Relaxed structures from a DFT study of these cases:
- a 2-atom Al cluster on Cu(111)
- a single Al adatom on Cu(111)
- a 3-atom Al cluster on Cu(111)
- a 4-atom Al cluster on Cu(111)
- a 5-atom Al cluster on Cu(111)
- a 6-atom Al cluster on Cu(111)

They can include metastable forms and reference structures, such as a clean host or a free molecule. Learned potentials proposed many of the starting structures, and made any amorphous part.

A slab (Al5Cu64), relaxed in PBEsol with the first 32 atoms held:
69
Lattice="10.08 0 0 5.04 8.7295 0 0 0 24.7222" pbc="T T F"
Cu 1.26 0.728 2.002
Cu 3.78 0.728 2.002
Cu 6.3 0.728 2.002
Cu 8.82 0.728 2.002
Cu 2.52 2.91 2.002
Cu 5.04 2.91 2.002
Cu 7.56 2.91 2.002
Cu 10.08 2.91 2.002
Cu 3.78 5.093 2.002
Cu 6.3 5.093 2.002
Cu 8.82 5.093 2.002
Cu 11.34 5.093 2.002
Cu 5.04 7.275 2.002
Cu 7.56 7.275 2.002
Cu 10.08 7.275 2.002
Cu 12.6 7.275 2.002
Cu 2.52 1.455 4.06
Cu 5.04 1.455 4.06
Cu 7.56 1.455 4.06
Cu 10.08 1.455 4.06
Cu 3.78 3.637 4.06
Cu 6.3 3.637 4.06
Cu 8.82 3.637 4.06
Cu 11.34 3.637 4.06
Cu 5.04 5.819 4.06
Cu 7.56 5.819 4.06
Cu 10.08 5.819 4.06
Cu 12.6 5.819 4.06
Cu 6.3 8.002 4.06
Cu 8.82 8.002 4.06
Cu 11.34 8.002 4.06
Cu 13.861 8.002 4.06
Cu 2.516 0 6.121
Cu 7.561 0.014 6.09
Cu 3.779 2.186 6.122
Cu 6.296 2.183 6.09
Cu 8.821 2.193 6.102
Cu 11.327 2.19 6.144
Cu 2.523 4.364 6.086
Cu 5.043 4.358 6.102
Cu 7.553 4.369 6.083
Cu 10.072 4.359 6.102
Cu 6.307 6.548 6.101
Cu 8.817 6.55 6.09
Cu 11.329 6.54 6.09
Cu 13.857 6.549 6.099
Cu 5.041 8.727 6.086
Cu 10.082 8.728 6.09
Cu 8.868 0.741 8.127
Cu 6.262 0.759 8.14
Cu 7.544 2.956 8.13
Cu 11.354 5.044 8.128
Cu 3.807 5.076 8.141
Cu 6.291 5.098 8.138
Cu 8.773 5.083 8.13
Cu 5.067 7.259 8.141
Cu 10.034 7.291 8.14
Cu 12.565 7.295 8.106
Cu 1.265 0.721 8.174
Cu 3.774 0.731 8.158
Cu 2.529 2.908 8.174
Cu 5.043 2.917 8.17
Cu 10.055 2.925 8.22
Cu 7.555 7.269 8.169
Al 7.6 1.593 10.089
Al 9.983 5.714 10.09
Al 12.667 5.695 10.155
Al 14.003 8.012 10.156
Al 11.197 8.085 10.214

A slab (Al5Cu64), relaxed in RPBE with the first 32 atoms held:
69
Lattice="10.3891 0 0 5.1946 8.9972 0 0 0 25.4805" pbc="T T F"
Cu 1.299 0.75 2.063
Cu 3.896 0.75 2.063
Cu 6.493 0.75 2.063
Cu 9.091 0.75 2.063
Cu 2.598 2.999 2.063
Cu 5.194 2.999 2.063
Cu 7.792 2.999 2.063
Cu 10.389 2.999 2.063
Cu 3.896 5.249 2.063
Cu 6.493 5.249 2.063
Cu 9.091 5.249 2.063
Cu 11.688 5.249 2.063
Cu 5.194 7.498 2.063
Cu 7.792 7.498 2.063
Cu 10.389 7.498 2.063
Cu 12.987 7.498 2.063
Cu 2.598 1.5 4.184
Cu 5.194 1.5 4.184
Cu 7.792 1.5 4.184
Cu 10.389 1.5 4.184
Cu 3.896 3.749 4.184
Cu 6.493 3.749 4.184
Cu 9.091 3.749 4.184
Cu 11.688 3.749 4.184
Cu 5.194 5.998 4.184
Cu 7.792 5.998 4.184
Cu 10.389 5.998 4.184
Cu 12.987 5.998 4.184
Cu 6.493 8.248 4.184
Cu 9.091 8.248 4.184
Cu 11.688 8.248 4.184
Cu 14.286 8.248 4.184
Cu 9.091 2.229 6.242
Cu 0.006 0.002 6.274
Cu 7.786 0.002 6.274
Cu 1.308 2.251 6.264
Cu 3.896 2.264 6.325
Cu 6.485 2.251 6.266
Cu 5.197 4.496 6.286
Cu 7.796 4.51 6.259
Cu 10.383 4.51 6.259
Cu 12.983 4.497 6.286
Cu 6.492 6.756 6.285
Cu 9.09 6.755 6.273
Cu 11.687 6.755 6.286
Cu 14.285 6.754 6.297
Cu 7.796 8.995 6.285
Cu 10.384 8.995 6.285
Cu 7.81 2.992 8.303
Cu 10.376 2.991 8.301
Cu 1.329 0.72 8.388
Cu 6.462 0.72 8.387
Cu 9.09 0.67 8.397
Cu 3.895 0.752 8.38
Cu 2.575 2.998 8.449
Cu 3.895 5.239 8.375
Cu 6.466 5.273 8.387
Cu 9.089 5.314 8.392
Cu 11.713 5.272 8.387
Cu 5.199 7.487 8.4
Cu 7.788 7.501 8.399
Cu 10.389 7.501 8.399
Cu 12.978 7.485 8.398
Cu 5.219 2.998 8.452
Al 7.681 1.55 10.348
Al 10.494 1.552 10.348
Al 7.679 4.457 10.348
Al 10.495 4.456 10.347
Al 9.085 3.008 12.099

A slab (Al5Cu64), relaxed in PBEsol with the first 32 atoms held:
69
Lattice="10.08 0 0 5.04 8.7295 0 0 0 24.7222" pbc="T T F"
Cu 1.26 0.728 2.002
Cu 3.78 0.728 2.002
Cu 6.3 0.728 2.002
Cu 8.82 0.728 2.002
Cu 2.52 2.91 2.002
Cu 5.04 2.91 2.002
Cu 7.56 2.91 2.002
Cu 10.08 2.91 2.002
Cu 3.78 5.093 2.002
Cu 6.3 5.093 2.002
Cu 8.82 5.093 2.002
Cu 11.34 5.093 2.002
Cu 5.04 7.275 2.002
Cu 7.56 7.275 2.002
Cu 10.08 7.275 2.002
Cu 12.6 7.275 2.002
Cu 2.52 1.455 4.06
Cu 5.04 1.455 4.06
Cu 7.56 1.455 4.06
Cu 10.08 1.455 4.06
Cu 3.78 3.637 4.06
Cu 6.3 3.637 4.06
Cu 8.82 3.637 4.06
Cu 11.34 3.637 4.06
Cu 5.04 5.819 4.06
Cu 7.56 5.819 4.06
Cu 10.08 5.819 4.06
Cu 12.6 5.819 4.06
Cu 6.3 8.002 4.06
Cu 8.82 8.002 4.06
Cu 11.34 8.002 4.06
Cu 13.861 8.002 4.06
Cu 0.006 0.001 6.088
Cu 7.554 0 6.086
Cu 1.27 2.186 6.086
Cu 3.782 2.194 6.146
Cu 6.294 2.187 6.09
Cu 8.821 2.167 6.068
Cu 2.522 4.362 6.1
Cu 5.035 4.361 6.098
Cu 7.562 4.373 6.081
Cu 10.076 4.374 6.08
Cu 6.297 6.561 6.1
Cu 8.819 6.554 6.093
Cu 11.341 6.56 6.103
Cu 13.86 6.555 6.122
Cu 7.569 8.724 6.1
Cu 10.069 8.722 6.096
Cu 1.301 0.696 8.121
Cu 3.78 0.727 8.144
Cu 6.254 0.692 8.111
Cu 8.816 0.658 8.136
Cu 7.585 2.904 8.088
Cu 10.072 2.904 8.079
Cu 3.779 5.087 8.14
Cu 6.257 5.124 8.112
Cu 8.816 5.148 8.138
Cu 11.377 5.119 8.122
Cu 2.503 2.91 8.208
Cu 5.068 2.91 8.215
Cu 5.043 7.274 8.172
Cu 7.556 7.272 8.168
Cu 10.079 7.269 8.169
Cu 12.593 7.272 8.172
Al 7.386 1.431 10.057
Al 10.211 1.442 10.056
Al 7.381 4.394 10.058
Al 10.215 4.385 10.057
Al 8.79 2.917 11.709

A slab (Al6Cu64), relaxed in r2SCAN+rVV10 with the first 32 atoms held:
70
Lattice="10.0709 0 0 5.0354 8.7217 0 0 0 24.7" pbc="T T F"
Cu 1.259 0.727 2
Cu 3.777 0.727 2
Cu 6.294 0.727 2
Cu 8.812 0.727 2
Cu 2.518 2.907 2
Cu 5.035 2.907 2
Cu 7.553 2.907 2
Cu 10.071 2.907 2
Cu 3.777 5.088 2
Cu 6.294 5.088 2
Cu 8.812 5.088 2
Cu 11.33 5.088 2
Cu 5.035 7.268 2
Cu 7.553 7.268 2
Cu 10.071 7.268 2
Cu 12.589 7.268 2
Cu 2.518 1.454 4.056
Cu 5.035 1.454 4.056
Cu 7.553 1.454 4.056
Cu 10.071 1.454 4.056
Cu 3.777 3.634 4.056
Cu 6.294 3.634 4.056
Cu 8.812 3.634 4.056
Cu 11.33 3.634 4.056
Cu 5.035 5.814 4.056
Cu 7.553 5.814 4.056
Cu 10.071 5.814 4.056
Cu 12.589 5.814 4.056
Cu 6.294 7.995 4.056
Cu 8.812 7.995 4.056
Cu 11.33 7.995 4.056
Cu 13.848 7.995 4.056
Cu 0 0 6.066
Cu 5.035 -0.001 6.079
Cu 3.772 2.178 6.101
Cu 6.298 2.178 6.101
Cu 8.82 2.181 6.088
Cu 11.323 2.181 6.09
Cu 10.071 4.348 6.126
Cu 2.517 4.361 6.079
Cu 5.036 4.365 6.101
Cu 7.555 4.362 6.079
Cu 6.299 6.548 6.088
Cu 8.801 6.548 6.126
Cu 11.342 6.548 6.126
Cu 13.843 6.547 6.088
Cu 7.55 8.716 6.09
Cu 12.592 8.715 6.088
Cu 1.232 0.711 8.113
Cu 3.777 0.677 8.127
Cu 6.294 0.676 8.127
Cu 8.84 0.71 8.111
Cu 2.474 2.932 8.128
Cu 5.035 2.907 8.146
Cu 7.595 2.931 8.127
Cu 3.732 5.112 8.127
Cu 6.336 5.113 8.128
Cu 5.035 7.3 8.111
Cu 10.07 2.884 8.206
Cu 8.821 5.093 8.154
Cu 11.318 5.093 8.151
Cu 7.533 7.279 8.206
Cu 10.07 7.255 8.151
Cu 12.607 7.278 8.205
Al 2.392 1.378 10.084
Al 7.686 1.378 10.083
Al 5.033 5.967 10.083
Al 5.04 1.297 10.199
Al 3.642 3.714 10.199
Al 6.435 3.716 10.197

A slab (Al6Cu64), relaxed in r2SCAN+rVV10 with the first 32 atoms held:
70
Lattice="10.0709 0 0 5.0354 8.7217 0 0 0 24.7" pbc="T T F"
Cu 1.259 0.727 2
Cu 3.777 0.727 2
Cu 6.294 0.727 2
Cu 8.812 0.727 2
Cu 2.518 2.907 2
Cu 5.035 2.907 2
Cu 7.553 2.907 2
Cu 10.071 2.907 2
Cu 3.777 5.088 2
Cu 6.294 5.088 2
Cu 8.812 5.088 2
Cu 11.33 5.088 2
Cu 5.035 7.268 2
Cu 7.553 7.268 2
Cu 10.071 7.268 2
Cu 12.589 7.268 2
Cu 2.518 1.454 4.056
Cu 5.035 1.454 4.056
Cu 7.553 1.454 4.056
Cu 10.071 1.454 4.056
Cu 3.777 3.634 4.056
Cu 6.294 3.634 4.056
Cu 8.812 3.634 4.056
Cu 11.33 3.634 4.056
Cu 5.035 5.814 4.056
Cu 7.553 5.814 4.056
Cu 10.071 5.814 4.056
Cu 12.589 5.814 4.056
Cu 6.294 7.995 4.056
Cu 8.812 7.995 4.056
Cu 11.33 7.995 4.056
Cu 13.848 7.995 4.056
Cu 0.001 0.003 6.083
Cu 1.265 2.187 6.1
Cu 3.775 2.182 6.093
Cu 6.297 2.182 6.093
Cu 8.807 2.188 6.099
Cu 2.515 4.353 6.098
Cu 5.036 4.372 6.088
Cu 7.557 4.352 6.099
Cu 10.072 4.361 6.102
Cu 6.297 6.54 6.082
Cu 8.821 6.543 6.099
Cu 11.321 6.543 6.098
Cu 13.846 6.54 6.083
Cu 7.544 8.716 6.089
Cu 10.071 8.72 6.092
Cu 12.598 8.717 6.088
Cu 3.799 0.74 8.117
Cu 6.27 0.74 8.117
Cu 1.258 0.773 8.131
Cu 8.812 0.773 8.131
Cu 5.035 2.879 8.117
Cu 10.071 2.921 8.136
Cu 3.736 5.064 8.133
Cu 6.335 5.065 8.13
Cu 8.824 5.08 8.136
Cu 11.318 5.08 8.137
Cu 7.593 7.244 8.131
Cu 12.548 7.244 8.132
Cu 5.036 7.268 8.141
Cu 2.533 2.897 8.203
Cu 7.536 2.897 8.206
Cu 10.07 7.286 8.203
Al 2.648 0.075 10.088
Al 7.422 0.079 10.088
Al 5.039 4.207 10.088
Al 10.07 0.155 10.2
Al 6.428 6.462 10.2
Al 13.713 6.463 10.197

A slab (Al6Cu64), relaxed in r2SCAN+rVV10 with the first 32 atoms held:
70
Lattice="10.0709 0 0 5.0354 8.7217 0 0 0 24.7" pbc="T T F"
Cu 1.259 0.727 2
Cu 3.777 0.727 2
Cu 6.294 0.727 2
Cu 8.812 0.727 2
Cu 2.518 2.907 2
Cu 5.035 2.907 2
Cu 7.553 2.907 2
Cu 10.071 2.907 2
Cu 3.777 5.088 2
Cu 6.294 5.088 2
Cu 8.812 5.088 2
Cu 11.33 5.088 2
Cu 5.035 7.268 2
Cu 7.553 7.268 2
Cu 10.071 7.268 2
Cu 12.589 7.268 2
Cu 2.518 1.454 4.056
Cu 5.035 1.454 4.056
Cu 7.553 1.454 4.056
Cu 10.071 1.454 4.056
Cu 3.777 3.634 4.056
Cu 6.294 3.634 4.056
Cu 8.812 3.634 4.056
Cu 11.33 3.634 4.056
Cu 5.035 5.814 4.056
Cu 7.553 5.814 4.056
Cu 10.071 5.814 4.056
Cu 12.589 5.814 4.056
Cu 6.294 7.995 4.056
Cu 8.812 7.995 4.056
Cu 11.33 7.995 4.056
Cu 13.848 7.995 4.056
Cu 0.012 0.008 6.093
Cu 5.038 0.002 6.096
Cu 7.561 0.003 6.079
Cu 1.299 2.188 6.093
Cu 3.788 2.196 6.136
Cu 6.313 2.188 6.087
Cu 8.826 2.172 6.072
Cu 2.52 4.354 6.087
Cu 5.047 4.357 6.094
Cu 7.567 4.383 6.076
Cu 10.068 4.37 6.08
Cu 3.788 6.555 6.112
Cu 6.296 6.562 6.099
Cu 8.82 6.553 6.092
Cu 11.343 6.551 6.098
Cu 7.57 8.719 6.097
Cu 1.305 0.694 8.119
Cu 3.785 0.713 8.142
Cu 6.277 0.68 8.109
Cu 8.783 0.678 8.146
Cu 10.114 2.89 8.068
Cu 7.625 2.962 8.097
Cu 3.758 5.093 8.099
Cu 6.293 5.135 8.127
Cu 11.363 5.116 8.123
Cu 5.089 2.838 8.199
Cu 8.837 5.161 8.152
Cu 5.039 7.277 8.194
Cu 7.566 7.274 8.161
Cu 10.086 7.272 8.157
Cu 12.59 7.261 8.158
Cu 2.549 2.919 8.285
Al 10.161 1.395 10.041
Al 7.252 1.602 10.063
Al 10.23 4.324 10.059
Al 4.846 4.368 10.076
Al 7.484 4.535 10.162
Al 8.824 2.871 11.714

A slab (Al6Cu64), relaxed in r2SCAN+rVV10 with the first 32 atoms held:
70
Lattice="10.0709 0 0 5.0354 8.7217 0 0 0 24.7" pbc="T T F"
Cu 1.259 0.727 2
Cu 3.777 0.727 2
Cu 6.294 0.727 2
Cu 8.812 0.727 2
Cu 2.518 2.907 2
Cu 5.035 2.907 2
Cu 7.553 2.907 2
Cu 10.071 2.907 2
Cu 3.777 5.088 2
Cu 6.294 5.088 2
Cu 8.812 5.088 2
Cu 11.33 5.088 2
Cu 5.035 7.268 2
Cu 7.553 7.268 2
Cu 10.071 7.268 2
Cu 12.589 7.268 2
Cu 2.518 1.454 4.056
Cu 5.035 1.454 4.056
Cu 7.553 1.454 4.056
Cu 10.071 1.454 4.056
Cu 3.777 3.634 4.056
Cu 6.294 3.634 4.056
Cu 8.812 3.634 4.056
Cu 11.33 3.634 4.056
Cu 5.035 5.814 4.056
Cu 7.553 5.814 4.056
Cu 10.071 5.814 4.056
Cu 12.589 5.814 4.056
Cu 6.294 7.995 4.056
Cu 8.812 7.995 4.056
Cu 11.33 7.995 4.056
Cu 13.848 7.995 4.056
Cu 5.041 -0.001 6.114
Cu 7.548 0.003 6.087
Cu 10.069 0.004 6.071
Cu 1.262 2.179 6.059
Cu 3.791 2.176 6.084
Cu 6.288 2.178 6.088
Cu 8.816 2.184 6.076
Cu 5.043 4.359 6.1
Cu 7.555 4.377 6.103
Cu 10.074 4.359 6.1
Cu 12.593 4.375 6.076
Cu 6.302 6.537 6.11
Cu 8.814 6.534 6.14
Cu 11.337 6.548 6.106
Cu 13.847 6.553 6.083
Cu 7.564 8.716 6.081
Cu 1.272 0.705 8.085
Cu 8.773 0.716 8.115
Cu 2.53 2.924 8.069
Cu 7.511 2.938 8.084
Cu 10.091 2.874 8.13
Cu 3.805 5.138 8.109
Cu 11.357 5.137 8.143
Cu 5.045 7.241 8.115
Cu 10.085 7.273 8.149
Cu 3.81 0.718 8.159
Cu 6.302 0.741 8.164
Cu 5.057 2.916 8.171
Cu 6.308 5.096 8.193
Cu 8.852 5.059 8.225
Cu 7.569 7.274 8.197
Cu 12.604 7.288 8.163
Al 2.476 1.384 10.104
Al 8.575 2.301 10.062
Al 3.804 3.801 10.101
Al 11.122 3.831 10.146
Al 5.025 8.596 10.059
Al 10.489 1.812 11.736

A slab (Al6Cu64), relaxed in RPBE with the first 32 atoms held:
70
Lattice="10.3891 0 0 5.1946 8.9972 0 0 0 25.4805" pbc="T T F"
Cu 1.299 0.75 2.063
Cu 3.896 0.75 2.063
Cu 6.493 0.75 2.063
Cu 9.091 0.75 2.063
Cu 2.598 2.999 2.063
Cu 5.194 2.999 2.063
Cu 7.792 2.999 2.063
Cu 10.389 2.999 2.063
Cu 3.896 5.249 2.063
Cu 6.493 5.249 2.063
Cu 9.091 5.249 2.063
Cu 11.688 5.249 2.063
Cu 5.194 7.498 2.063
Cu 7.792 7.498 2.063
Cu 10.389 7.498 2.063
Cu 12.987 7.498 2.063
Cu 2.598 1.5 4.184
Cu 5.194 1.5 4.184
Cu 7.792 1.5 4.184
Cu 10.389 1.5 4.184
Cu 3.896 3.749 4.184
Cu 6.493 3.749 4.184
Cu 9.091 3.749 4.184
Cu 11.688 3.749 4.184
Cu 5.194 5.998 4.184
Cu 7.792 5.998 4.184
Cu 10.389 5.998 4.184
Cu 12.987 5.998 4.184
Cu 6.493 8.248 4.184
Cu 9.091 8.248 4.184
Cu 11.688 8.248 4.184
Cu 14.286 8.248 4.184
Cu 0 0 6.274
Cu 3.89 2.246 6.287
Cu 6.499 2.246 6.286
Cu 9.099 2.247 6.279
Cu 11.679 2.248 6.28
Cu 5.194 4.505 6.287
Cu 7.793 4.499 6.263
Cu 10.389 4.484 6.31
Cu 12.985 4.499 6.263
Cu 6.496 6.756 6.279
Cu 9.078 6.755 6.31
Cu 11.7 6.755 6.31
Cu 14.283 6.756 6.28
Cu 7.786 8.991 6.28
Cu 10.389 8.996 6.263
Cu 12.992 8.991 6.28
Cu 1.276 0.737 8.39
Cu 3.9 0.696 8.376
Cu 6.489 0.696 8.376
Cu 9.114 0.737 8.389
Cu 2.552 3.029 8.377
Cu 5.195 2.999 8.38
Cu 7.836 3.029 8.375
Cu 3.847 5.271 8.376
Cu 6.541 5.272 8.376
Cu 9.102 5.255 8.397
Cu 11.675 5.255 8.397
Cu 5.195 7.524 8.39
Cu 10.389 7.483 8.396
Cu 10.389 2.976 8.454
Cu 7.772 7.509 8.454
Cu 13.007 7.509 8.454
Al 2.511 1.448 10.379
Al 7.881 1.45 10.379
Al 5.194 6.1 10.379
Al 5.196 1.362 10.482
Al 3.778 3.817 10.481
Al 6.614 3.819 10.48

A slab (Al6Cu64), relaxed in PBEsol with the first 32 atoms held:
70
Lattice="10.08 0 0 5.04 8.7295 0 0 0 24.7222" pbc="T T F"
Cu 1.26 0.728 2.002
Cu 3.78 0.728 2.002
Cu 6.3 0.728 2.002
Cu 8.82 0.728 2.002
Cu 2.52 2.91 2.002
Cu 5.04 2.91 2.002
Cu 7.56 2.91 2.002
Cu 10.08 2.91 2.002
Cu 3.78 5.093 2.002
Cu 6.3 5.093 2.002
Cu 8.82 5.093 2.002
Cu 11.34 5.093 2.002
Cu 5.04 7.275 2.002
Cu 7.56 7.275 2.002
Cu 10.08 7.275 2.002
Cu 12.6 7.275 2.002
Cu 2.52 1.455 4.06
Cu 5.04 1.455 4.06
Cu 7.56 1.455 4.06
Cu 10.08 1.455 4.06
Cu 3.78 3.637 4.06
Cu 6.3 3.637 4.06
Cu 8.82 3.637 4.06
Cu 11.34 3.637 4.06
Cu 5.04 5.819 4.06
Cu 7.56 5.819 4.06
Cu 10.08 5.819 4.06
Cu 12.6 5.819 4.06
Cu 6.3 8.002 4.06
Cu 8.82 8.002 4.06
Cu 11.34 8.002 4.06
Cu 13.861 8.002 4.06
Cu 0 0 6.071
Cu 3.776 2.18 6.108
Cu 6.304 2.18 6.108
Cu 8.828 2.184 6.096
Cu 11.332 2.184 6.096
Cu 5.04 4.37 6.108
Cu 7.562 4.366 6.086
Cu 10.08 4.353 6.133
Cu 12.598 4.366 6.086
Cu 6.305 6.554 6.095
Cu 8.81 6.553 6.133
Cu 11.35 6.553 6.133
Cu 13.855 6.553 6.096
Cu 7.557 8.722 6.096
Cu 10.08 8.727 6.086
Cu 12.603 8.722 6.096
Cu 1.231 0.711 8.119
Cu 3.779 0.679 8.137
Cu 6.302 0.679 8.136
Cu 8.849 0.711 8.118
Cu 2.477 2.933 8.137
Cu 7.603 2.933 8.136
Cu 3.738 5.117 8.136
Cu 6.341 5.118 8.136
Cu 5.04 7.308 8.118
Cu 5.04 2.91 8.155
Cu 10.079 2.888 8.218
Cu 8.829 5.098 8.164
Cu 11.33 5.098 8.164
Cu 7.542 7.285 8.218
Cu 10.08 7.263 8.164
Cu 12.619 7.285 8.218
Al 2.377 1.371 10.093
Al 7.706 1.372 10.092
Al 5.039 5.988 10.092
Al 5.042 1.29 10.204
Al 3.637 3.72 10.204
Al 6.446 3.722 10.203

A slab (Al6Cu64), relaxed in RPBE with the first 32 atoms held:
70
Lattice="10.3891 0 0 5.1946 8.9972 0 0 0 25.4805" pbc="T T F"
Cu 1.299 0.75 2.063
Cu 3.896 0.75 2.063
Cu 6.493 0.75 2.063
Cu 9.091 0.75 2.063
Cu 2.598 2.999 2.063
Cu 5.194 2.999 2.063
Cu 7.792 2.999 2.063
Cu 10.389 2.999 2.063
Cu 3.896 5.249 2.063
Cu 6.493 5.249 2.063
Cu 9.091 5.249 2.063
Cu 11.688 5.249 2.063
Cu 5.194 7.498 2.063
Cu 7.792 7.498 2.063
Cu 10.389 7.498 2.063
Cu 12.987 7.498 2.063
Cu 2.598 1.5 4.184
Cu 5.194 1.5 4.184
Cu 7.792 1.5 4.184
Cu 10.389 1.5 4.184
Cu 3.896 3.749 4.184
Cu 6.493 3.749 4.184
Cu 9.091 3.749 4.184
Cu 11.688 3.749 4.184
Cu 5.194 5.998 4.184
Cu 7.792 5.998 4.184
Cu 10.389 5.998 4.184
Cu 12.987 5.998 4.184
Cu 6.493 8.248 4.184
Cu 9.091 8.248 4.184
Cu 11.688 8.248 4.184
Cu 14.286 8.248 4.184
Cu 5.195 0.003 6.286
Cu 10.387 0 6.283
Cu 1.328 2.246 6.271
Cu 9.095 2.234 6.255
Cu 3.897 2.259 6.31
Cu 6.5 2.251 6.269
Cu 5.198 4.492 6.283
Cu 7.797 4.519 6.261
Cu 10.377 4.507 6.264
Cu 12.978 4.488 6.288
Cu 3.896 6.747 6.3
Cu 11.69 6.746 6.286
Cu 6.486 6.761 6.283
Cu 9.089 6.755 6.276
Cu 7.789 8.995 6.288
Cu 12.983 8.996 6.271
Cu 7.844 3.048 8.327
Cu 10.422 2.978 8.29
Cu 1.31 0.714 8.403
Cu 3.886 0.731 8.377
Cu 6.469 0.706 8.39
Cu 9.044 0.682 8.411
Cu 5.222 2.919 8.431
Cu 3.874 5.234 8.381
Cu 6.497 5.293 8.384
Cu 9.102 5.326 8.414
Cu 11.7 5.266 8.4
Cu 5.185 7.486 8.426
Cu 7.789 7.508 8.393
Cu 10.392 7.504 8.389
Cu 12.973 7.472 8.39
Cu 2.608 2.996 8.51
Al 10.391 1.518 10.336
Al 7.524 1.706 10.368
Al 10.483 4.391 10.353
Al 5.08 4.458 10.371
Al 7.741 4.61 10.466
Al 9.08 2.973 12.163

A slab (Al6Cu64), relaxed in PBEsol with the first 32 atoms held:
70
Lattice="10.08 0 0 5.04 8.7295 0 0 0 24.7222" pbc="T T F"
Cu 1.26 0.728 2.002
Cu 3.78 0.728 2.002
Cu 6.3 0.728 2.002
Cu 8.82 0.728 2.002
Cu 2.52 2.91 2.002
Cu 5.04 2.91 2.002
Cu 7.56 2.91 2.002
Cu 10.08 2.91 2.002
Cu 3.78 5.093 2.002
Cu 6.3 5.093 2.002
Cu 8.82 5.093 2.002
Cu 11.34 5.093 2.002
Cu 5.04 7.275 2.002
Cu 7.56 7.275 2.002
Cu 10.08 7.275 2.002
Cu 12.6 7.275 2.002
Cu 2.52 1.455 4.06
Cu 5.04 1.455 4.06
Cu 7.56 1.455 4.06
Cu 10.08 1.455 4.06
Cu 3.78 3.637 4.06
Cu 6.3 3.637 4.06
Cu 8.82 3.637 4.06
Cu 11.34 3.637 4.06
Cu 5.04 5.819 4.06
Cu 7.56 5.819 4.06
Cu 10.08 5.819 4.06
Cu 12.6 5.819 4.06
Cu 6.3 8.002 4.06
Cu 8.82 8.002 4.06
Cu 11.34 8.002 4.06
Cu 13.861 8.002 4.06
Cu 7.559 0.008 6.113
Cu 1.282 2.174 6.096
Cu 3.756 2.174 6.093
Cu 6.301 2.173 6.075
Cu 8.815 2.169 6.07
Cu 2.529 4.343 6.125
Cu 5.044 4.382 6.079
Cu 7.562 4.374 6.099
Cu 10.085 4.382 6.072
Cu 6.296 6.548 6.114
Cu 8.828 6.548 6.115
Cu 11.345 6.561 6.107
Cu 13.856 6.553 6.117
Cu 5.04 8.726 6.11
Cu 7.555 8.712 6.098
Cu 10.078 8.726 6.108
Cu 5.011 2.907 8.039
Cu 10.088 2.913 8.029
Cu 3.746 0.69 8.141
Cu 7.554 2.887 8.12
Cu 11.376 5.133 8.13
Cu 1.277 0.692 8.155
Cu 6.284 0.686 8.178
Cu 8.834 0.685 8.182
Cu 3.772 5.119 8.17
Cu 6.31 5.109 8.19
Cu 8.833 5.107 8.18
Cu 5.047 7.263 8.187
Cu 7.563 7.26 8.154
Cu 10.079 7.266 8.194
Cu 12.605 7.283 8.17
Cu 2.505 2.909 8.317
Al 4.902 1.554 10.102
Al 10.184 1.606 10.11
Al 4.975 4.255 10.12
Al 10.29 4.301 10.095
Al 7.546 1.448 10.219
Al 7.635 4.257 10.225
